Relaxed surfaces of Ga2AsP (P-4m2)

Miller indices refer to the conventional cell with roughly a = 4.0 Å, c = 5.6 Å. A slab's termination, or an adsorbate's site, needn't be the most stable one. Unless it was free, the lattice is the bulk crystal's, which may come from another functional.

A (311) slab (9 As, 18 Ga and 9 P atoms), relaxed in r2SCAN+rVV10 with the first 14 atoms held:
36
Lattice="6.7856 0 0 -0.0056 10.3628 0 0 0 24.5046" pbc="T T F"
P 5.653 5.181 10.283
Ga 0.034 9.597 10.596
As 4.52 8.882 10.888
Ga 5.616 2.985 11.179
P 3.393 2.22 11.492
Ga 4.56 6.636 11.804
As 2.26 5.921 12.096
Ga 3.356 0.024 12.388
P 1.127 9.622 12.7
Ga 2.3 3.675 13.013
As 0 2.96 13.305
Ga 1.09 7.426 13.597
P 5.653 6.661 13.909
Ga 0.04 0.714 14.221
As 4.34 7.357 6.963
Ga 6.237 8.626 7.62
P 3.233 0.735 7.705
Ga 5.489 0.588 7.952
As 2.129 4.391 8.182
Ga 4.207 5.52 8.47
Ga 3.29 8.924 8.64
P 1.131 8.078 9.142
Ga 2.421 2.248 9.297
As 0.077 1.531 9.696
Ga 1.132 5.82 9.883
As 4.537 10.311 14.595
Ga 5.657 4.523 14.915
P 3.343 3.655 15.206
Ga 4.748 8.047 15.511
Ga 2.972 1.376 15.711
As 2.437 7.393 15.698
Ga 1.835 5.148 16.226
P 0.892 0.771 16.484
Ga 0.846 8.815 16.729
As 6.45 5.145 17.238
P 5.906 7.476 17.497

A (311) slab (9 As, 18 Ga and 9 P atoms), relaxed in r2SCAN+rVV10 with the first 14 atoms held:
36
Lattice="6.7856 0 0 -0.0056 10.3628 0 0 0 24.5251" pbc="T T F"
As 2.26 5.921 10.304
Ga 3.356 0.024 10.596
P 1.127 9.622 10.908
Ga 2.3 3.675 11.22
As 0 2.96 11.512
Ga 1.09 7.426 11.804
P 5.653 6.661 12.117
Ga 0.04 0.714 12.429
As 4.52 10.362 12.721
Ga 5.616 4.465 13.013
P 3.393 3.7 13.325
Ga 4.56 8.116 13.638
As 2.26 7.401 13.929
Ga 3.356 1.504 14.221
P 0.921 8.159 7.127
As 6.602 1.538 7.583
Ga 2.788 9.394 7.594
Ga 2.141 1.402 7.99
P 5.517 5.177 8.325
Ga 0.744 6.283 8.446
Ga 6.775 9.71 8.714
As 4.546 8.835 9.129
Ga 5.713 3.034 9.276
P 3.451 2.253 9.743
Ga 4.594 6.552 9.967
P 1.151 0.672 14.593
Ga 2.348 5.196 14.913
As 6.769 4.389 15.246
Ga 1.268 8.842 15.547
Ga 6.392 2.023 15.69
P 5.806 8.16 15.693
Ga 5.26 5.989 16.259
As 4.247 1.527 16.6
Ga 4.226 9.478 16.733
P 3.159 5.799 17.117
As 2.478 8.059 17.599

A (211) slab (7 As, 14 Ga and 7 P atoms), relaxed in r2SCAN+rVV10 with the first 12 atoms held:
28
Lattice="6.7856 0 0 -2.2656 7.4998 0 0 0 24.3911" pbc="T T F"
Ga 3.356 1.045 10.31
Ga 2.3 4.748 10.338
P 1.133 0.34 10.741
As 0 4.09 10.741
Ga 0.04 2.021 12.008
Ga -1.17 5.817 11.98
As 4.526 1.362 12.411
P 3.393 5.112 12.411
Ga 3.356 3.089 13.65
Ga 2.3 6.793 13.678
P 1.133 2.384 14.081
As 0 6.134 14.081
As -0.186 2.048 7.097
P -1.323 5.773 7.275
Ga 0.512 7.09 7.448
Ga 2.137 1.994 7.511
Ga -1.073 3.799 8.521
Ga 0.025 0.052 8.556
P 3.448 3.099 9.118
As 2.287 6.801 9.076
Ga 1.288 0.38 15.388
Ga 0.088 4.125 15.41
P 3.545 7.215 15.707
As 4.484 3.388 15.883
Ga 4.196 1.092 16.631
Ga 2.993 5.161 16.611
P 0.893 5.08 17.497
As 0.142 7.365 17.622

A (110) slab (6 As, 12 Ga and 6 P atoms), relaxed in r2SCAN+rVV10:
24
Lattice="5.5381 0 0 0 5.5416 0 0 0 30.5544" pbc="T T F"
As 2.561 0.187 8.145
Ga 4.216 4.162 8.067
P 0.169 2.583 8.33
Ga 4.11 1.41 9.72
Ga 1.422 4.112 9.72
P 2.77 2.766 11.139
As 0 5.536 11.113
Ga 1.367 1.44 12.507
Ga 4.163 4.101 12.51
As 2.765 0 13.883
P 5.535 2.77 13.904
Ga 4.149 1.426 15.277
Ga 1.38 4.115 15.277
As 5.534 0 16.671
P 2.766 2.772 16.65
Ga 1.394 1.441 18.044
Ga 4.136 4.102 18.047
As 2.769 0.006 19.441
P 0.001 2.775 19.416
Ga 4.192 1.429 20.834
Ga 1.341 4.132 20.835
P 2.938 2.959 22.224
As 5.331 5.354 22.409
Ga 1.447 1.38 22.487

A (210) slab (14 As, 28 Ga and 14 P atoms), relaxed in r2SCAN+rVV10:
56
Lattice="8.7566 0 0 0 11.0831 0 0 0 26.1992" pbc="T T F"
As 0.653 10.478 7.005
Ga 4.627 1.99 7.624
P 2.527 2.86 7.715
P 2.187 8.761 7.659
Ga 6.333 3.679 8.228
Ga 7.461 9.956 8.273
As 5.151 5.732 8.394
Ga 1.054 1.289 8.647
As 5.28 10.954 8.618
Ga 1.015 7.386 9.053
Ga 3.535 4.15 9.449
P 7.951 2.63 9.551
Ga 3.412 9.597 9.557
P 7.776 8.253 9.798
As 1.749 5.536 10.405
Ga 5.972 6.802 10.395
Ga 6.137 1.345 10.481
As 1.809 0.022 10.571
P 4.402 2.778 11.308
Ga 8.73 4.073 11.264
P 4.331 8.265 11.301
Ga 0.05 9.673 11.451
As 6.985 5.505 12.178
Ga 2.598 6.965 12.223
Ga 2.692 1.454 12.278
As 6.983 11.035 12.277
P 0.874 2.763 13.035
Ga 5.303 4.028 13.105
Ga 5.205 9.569 13.094
P 0.877 8.305 13.164
As 3.525 5.493 13.922
Ga 7.816 6.996 13.921
Ga 7.91 1.423 13.976
As 3.523 11.046 14.021
Ga 1.701 4.132 14.748
P 6.177 2.723 14.898
P 6.106 8.319 14.891
Ga 1.777 9.615 14.936
As 8.699 5.564 15.628
Ga 4.37 6.887 15.718
Ga 4.536 1.261 15.804
As 0.002 11.077 15.794
P 2.732 2.711 16.401
Ga 7.096 4.055 16.643
P 2.557 8.172 16.649
Ga 6.973 9.691 16.75
Ga 0.736 1.845 17.147
As 5.228 5.412 17.581
Ga 0.697 6.831 17.552
As 5.357 0.19 17.805
Ga 3.047 4.415 17.926
Ga 4.175 9.221 17.971
P 8.321 3.219 18.54
P 7.98 8.401 18.485
Ga 5.881 7.532 18.575
As 1.098 4.936 19.195

A (310) slab (9 As, 18 Ga and 9 P atoms), relaxed in r2SCAN+rVV10 with the first 14 atoms held:
36
Lattice="5.5416 0 0 0 12.3837 0 0 0 26.3237" pbc="T T F"
P 2.771 3.715 11.304
As 0 9.907 11.304
Ga 4.109 1.858 11.923
Ga 1.432 8.049 11.923
P 2.771 0 12.543
As 0 6.192 12.543
Ga 1.432 4.334 13.162
Ga 4.109 10.526 13.162
As 0 2.477 13.781
P 2.771 8.669 13.781
Ga 1.432 0.619 14.4
Ga 4.109 6.811 14.4
P 2.771 4.953 15.019
As 0 11.145 15.019
As 5.271 8.52 7.372
Ga 1.301 10.053 8.032
As 5.344 4.826 8.572
Ga 0.982 6.879 8.69
P 2.885 11.332 8.84
Ga 4.04 9.33 9.455
As 5.349 1.162 9.869
Ga 1.009 3.201 9.877
P 2.773 7.413 10.084
Ga 4.134 5.525 10.62
Ga 1.393 11.887 10.693
Ga 4.09 3.008 15.671
Ga 1.446 9.309 15.656
As 0.01 7.429 16.272
P 2.601 1.307 16.358
Ga 3.721 11.7 16.493
Ga 1.353 5.453 16.858
As 0.15 3.404 17.618
P 2.557 10.042 17.628
Ga 3.689 8.06 17.656
Ga 4.136 4.926 18.337
P 2.528 6.375 18.799

A (320) slab (10 As, 20 Ga and 10 P atoms), relaxed in r2SCAN+rVV10 with the first 20 atoms held:
40
Lattice="5.5416 0 0 0 14.1196 0 0 0 26.4304" pbc="T T F"
Ga 4.109 3.258 10.771
P 2.771 10.318 10.771
Ga 1.432 5.974 11.314
As 0 13.033 11.314
P 2.771 1.629 11.858
Ga 4.109 8.689 11.858
As 0 4.344 12.401
Ga 1.432 11.404 12.401
Ga 4.109 0 12.944
P 2.771 7.06 12.944
Ga 1.432 2.715 13.487
As 0 9.775 13.487
Ga 4.109 5.431 14.03
P 2.771 12.49 14.03
As 0 1.086 14.573
Ga 1.432 8.146 14.573
P 2.771 3.801 15.116
Ga 4.109 10.861 15.116
As 0 6.517 15.659
Ga 1.432 13.576 15.659
As 5.279 10.645 7.874
Ga 1.309 12.289 8.096
P 2.884 13.744 8.563
As 5.312 2.013 8.924
Ga 1.365 3.631 9.151
Ga 0.989 9.385 9.585
P 2.945 5.056 9.673
Ga 4.062 11.974 9.671
As 5.364 7.413 10.093
Ga 1.397 0.6 10.215
Ga 4.103 2.181 16.228
P 2.603 9.395 16.237
Ga 1.364 4.798 16.751
Ga 3.694 7.515 16.853
As 0.208 11.709 16.871
Ga 4.165 13.295 17.295
P 2.585 0.709 17.363
As 0.141 3.027 18.021
Ga 4.125 4.675 18.335
P 2.521 6.183 18.399
